Relaxed structures: Fm-3m NaCl(110) on I4/mmm RbAgO(100)

5 cells of NaCl(110) on 2 of RbAgO(100), with [001] along [001]; the film is strained by +3.5% and +1.6% in the plane and −1.5% along its normal. The learned potential PET-MAD placed the film on the substrate, for up to three pairs of terminations. DFT then relaxed up to 6 Å on each side of the interface, with the rest of the substrate held and the rest of the film rigid, and the same atoms of each slab alone.

The interface (32 Ag, 50 Cl, 50 Na, 32 O and 32 Rb atoms), relaxed in r2SCAN+rVV10:
196
Lattice="5.7457 0 0 0 19.9352 0 0 0 53.76" pbc="T T F"
Rb 2.872 4.982 7.048
Rb 2.872 14.95 7.048
O 0.001 4.987 7.4
O 0.001 14.954 7.4
Ag 0.002 3.524 8.816
Ag 5.742 6.453 8.812
Ag 0.002 13.492 8.816
Ag 5.742 16.421 8.812
Rb 2.875 1.856 10.253
O 0.001 2.109 10.283
O 5.743 7.859 10.287
Rb 2.868 8.106 10.258
Rb 2.875 11.824 10.253
O 0.001 12.076 10.283
O 5.743 17.826 10.287
Rb 2.868 18.074 10.258
Ag 0 3.533 11.74
Ag 5.743 6.436 11.743
Ag 0 13.501 11.74
Ag 5.743 16.404 11.743
Rb 5.745 -0.001 12.006
Rb 5.745 9.967 12.006
O 2.87 0 12.297
O 2.87 9.968 12.297
O 5.743 4.984 13.183
O 5.743 14.952 13.183
Rb 2.873 4.984 13.348
Rb 2.873 14.951 13.348
Ag 2.873 1.453 13.755
Ag 2.873 8.514 13.755
Ag 2.873 11.421 13.755
Ag 2.873 18.482 13.755
O 2.873 2.893 15.209
Rb 0 3.123 15.209
Rb 0 6.844 15.209
O 2.873 7.074 15.209
O 2.873 12.861 15.209
Rb 0 13.091 15.209
Rb 0 16.812 15.209
O 2.873 17.042 15.209
Ag 2.873 1.453 16.662
Ag 2.873 8.514 16.662
Ag 2.873 11.421 16.662
Ag 2.873 18.482 16.662
Rb 2.873 4.984 17.069
Rb 2.873 14.951 17.069
O 0 4.984 17.299
O 0 14.951 17.299
O 2.873 0 18.102
O 2.873 9.968 18.102
Rb 0 0 18.332
Rb 0 9.968 18.332
Ag 0 3.53 18.739
Ag 0 6.437 18.739
Ag 0 13.498 18.739
Ag 0 16.405 18.739
Rb 2.873 1.86 20.192
O 0 2.091 20.192
O 0 7.877 20.192
Rb 2.873 8.107 20.192
Rb 2.873 11.828 20.192
O 0 12.058 20.192
O 0 17.845 20.192
Rb 2.873 18.075 20.192
Ag 0 3.53 21.646
Ag 0 6.437 21.646
Ag 0 13.498 21.646
Ag 0 16.405 21.646
Rb 0.003 9.992 22.027
Rb 5.742 19.913 22.027
O 2.875 10.024 22.193
O 2.87 19.881 22.192
Rb 2.873 4.986 22.993
O 0.001 4.984 23.077
O 0 14.952 23.121
Ag 2.864 1.499 23.508
Ag 2.883 8.472 23.511
Rb 2.873 14.951 23.53
Ag 2.877 11.402 23.703
Ag 2.869 18.504 23.703
O 2.859 3.065 24.803
O 2.89 6.907 24.807
Rb 0.014 6.668 25.143
Rb 5.732 3.315 25.153
O 2.878 12.746 25.243
O 2.869 17.16 25.244
Rb 0.004 13.19 25.437
Rb 5.742 16.724 25.42
Ag 2.861 1.753 26.315
Ag 2.882 8.221 26.319
Ag 2.877 11.177 26.539
Ag 2.865 18.73 26.539
Rb 5.736 0.443 27.203
Rb 0.005 9.534 27.204
O 2.863 0.413 27.829
O 2.874 9.562 27.833
Cl 0 14.973 28.826
Cl 5.738 2.918 29.097
Cl 0 7.081 29.111
Na 2.864 2.534 29.222
Na 2.873 7.466 29.231
Na 2.873 14.975 29.264
Na 2.873 10.923 29.587
Cl 5.745 11.169 29.62
Cl 5.737 18.775 29.636
Na 2.864 19.012 29.595
Cl 2.868 5.002 30.99
Na 5.741 5.001 30.99
Cl 2.871 13.093 31.234
Cl 2.869 16.849 31.241
Na 5.739 1.021 31.297
Na 5.743 8.99 31.297
Na 5.744 13.134 31.267
Na 5.742 16.81 31.277
Cl 2.866 1.019 31.42
Cl 2.87 8.992 31.421
Cl 5.741 3.06 33.149
Cl 5.742 6.95 33.15
Na 2.868 3.102 33.166
Na 2.869 6.907 33.166
Cl 5.742 11.027 33.248
Cl 5.742 14.97 33.234
Na 2.869 11.014 33.259
Na 2.869 14.97 33.264
Na 2.869 18.933 33.261
Cl 5.741 18.92 33.252
Cl 2.869 1.018 35.163
Na 5.742 1.018 35.163
Cl 2.869 5.005 35.163
Na 5.742 5.005 35.163
Cl 2.869 8.992 35.163
Na 5.742 8.992 35.163
Cl 2.869 12.979 35.163
Na 5.742 12.979 35.163
Cl 2.869 16.966 35.163
Na 5.742 16.966 35.163
Na 2.869 3.011 37.096
Cl 5.742 3.011 37.096
Na 2.869 6.998 37.096
Cl 5.742 6.998 37.096
Na 2.869 10.985 37.096
Cl 5.742 10.985 37.096
Na 2.869 14.972 37.096
Cl 5.742 14.972 37.096
Na 2.869 18.959 37.096
Cl 5.742 18.959 37.096
Cl 2.869 1.018 39.03
Na 5.742 1.018 39.03
Cl 2.869 5.005 39.03
Na 5.742 5.005 39.03
Cl 2.869 8.992 39.03
Na 5.742 8.992 39.03
Cl 2.869 12.979 39.03
Na 5.742 12.979 39.03
Cl 2.869 16.966 39.03
Na 5.742 16.966 39.03
Na 2.869 3.011 40.963
Cl 5.742 3.011 40.963
Na 2.869 6.998 40.963
Cl 5.742 6.998 40.963
Na 2.869 10.985 40.963
Cl 5.742 10.985 40.963
Na 2.869 14.972 40.963
Cl 5.742 14.972 40.963
Na 2.869 18.959 40.963
Cl 5.742 18.959 40.963
Cl 2.87 1.017 42.91
Na 5.737 1.018 42.867
Cl 2.87 5.004 42.91
Na 5.737 5.005 42.867
Cl 2.87 8.991 42.91
Na 5.737 8.992 42.867
Cl 2.87 12.978 42.91
Na 5.737 12.979 42.867
Cl 2.87 16.965 42.91
Na 5.737 16.966 42.867
Cl 5.742 3.012 44.819
Cl 5.742 6.999 44.819
Cl 5.742 10.986 44.819
Cl 5.742 14.974 44.819
Cl 5.742 18.96 44.819
Na 2.877 3.014 44.906
Na 2.877 7.001 44.906
Na 2.877 10.988 44.906
Na 2.877 14.975 44.906
Na 2.877 18.962 44.906
Na 5.744 1.017 46.587
Na 5.744 5.004 46.587
Na 5.744 8.991 46.587
Na 5.744 12.978 46.587
Na 5.744 16.965 46.587
Cl 2.873 1.018 46.773
Cl 2.873 5.005 46.773
Cl 2.873 8.992 46.773
Cl 2.873 12.979 46.773
Cl 2.873 16.966 46.773

The strained slab of Fm-3m NaCl(110) alone (50 Cl and 50 Na atoms), relaxed in r2SCAN+rVV10:
100
Lattice="5.7457 0 0 0 19.9352 0 0 0 30.72" pbc="T T F"
Cl 0 3.01 6.65
Cl 5.741 7.001 6.649
Cl 5.745 10.99 6.649
Cl 5.737 14.976 6.649
Cl 5.737 18.963 6.649
Na 2.886 3.014 6.832
Na 2.863 7.003 6.828
Na 2.871 10.991 6.834
Na 2.862 14.979 6.834
Na 2.854 18.962 6.833
Na 5.74 1.02 8.512
Na 0.001 5.008 8.508
Na 0.002 8.997 8.511
Na 5.742 12.985 8.509
Na 5.74 16.97 8.513
Cl 2.866 1.023 8.605
Cl 2.868 5.012 8.602
Cl 2.867 8.998 8.604
Cl 2.867 12.986 8.606
Cl 2.864 16.973 8.605
Cl 5.739 3.017 10.519
Cl 5.741 7.006 10.516
Cl 5.739 10.989 10.518
Cl 5.74 14.976 10.518
Cl 5.739 18.962 10.52
Na 2.866 3.018 10.559
Na 2.866 7.005 10.559
Na 2.867 10.99 10.558
Na 2.889 14.977 10.56
Na 2.865 18.965 10.559
Cl 2.868 1.023 12.462
Na 5.74 1.023 12.462
Cl 2.868 5.01 12.462
Na 5.74 5.01 12.462
Cl 2.868 8.997 12.462
Na 5.74 8.997 12.462
Cl 2.868 12.984 12.462
Na 5.74 12.984 12.462
Cl 2.868 16.971 12.462
Na 5.74 16.971 12.462
Na 2.868 3.016 14.395
Cl 5.74 3.016 14.395
Na 2.868 7.003 14.395
Cl 5.74 7.003 14.395
Na 2.868 10.99 14.395
Cl 5.74 10.99 14.395
Na 2.868 14.977 14.395
Cl 5.74 14.977 14.395
Na 2.868 18.965 14.395
Cl 5.74 18.965 14.395
Cl 2.868 1.023 16.329
Na 5.74 1.023 16.329
Cl 2.868 5.01 16.329
Na 5.74 5.01 16.329
Cl 2.868 8.997 16.329
Na 5.74 8.997 16.329
Cl 2.868 12.984 16.329
Na 5.74 12.984 16.329
Cl 2.868 16.971 16.329
Na 5.74 16.971 16.329
Na 2.868 3.016 18.262
Cl 5.74 3.016 18.262
Na 2.868 7.003 18.262
Cl 5.74 7.003 18.262
Na 2.868 10.99 18.262
Cl 5.74 10.99 18.262
Na 2.868 14.977 18.262
Cl 5.74 14.977 18.262
Na 2.868 18.965 18.262
Cl 5.74 18.965 18.262
Cl 2.869 1.022 20.209
Na 5.736 1.023 20.166
Cl 2.869 5.009 20.209
Na 5.736 5.01 20.166
Cl 2.869 8.996 20.209
Na 5.736 8.997 20.166
Cl 2.869 12.983 20.209
Na 5.736 12.984 20.166
Cl 2.869 16.97 20.209
Na 5.736 16.971 20.166
Cl 5.741 3.018 22.119
Cl 5.741 7.005 22.119
Cl 5.741 10.992 22.119
Cl 5.741 14.979 22.119
Cl 5.741 18.966 22.119
Na 2.876 3.019 22.205
Na 2.876 7.006 22.205
Na 2.876 10.993 22.205
Na 2.876 14.98 22.205
Na 2.876 18.967 22.205
Na 5.743 1.022 23.887
Na 5.743 5.009 23.887
Na 5.743 8.996 23.887
Na 5.743 12.983 23.887
Na 5.743 16.97 23.887
Cl 2.872 1.023 24.072
Cl 2.872 5.01 24.072
Cl 2.872 8.997 24.072
Cl 2.872 12.984 24.072
Cl 2.872 16.971 24.072
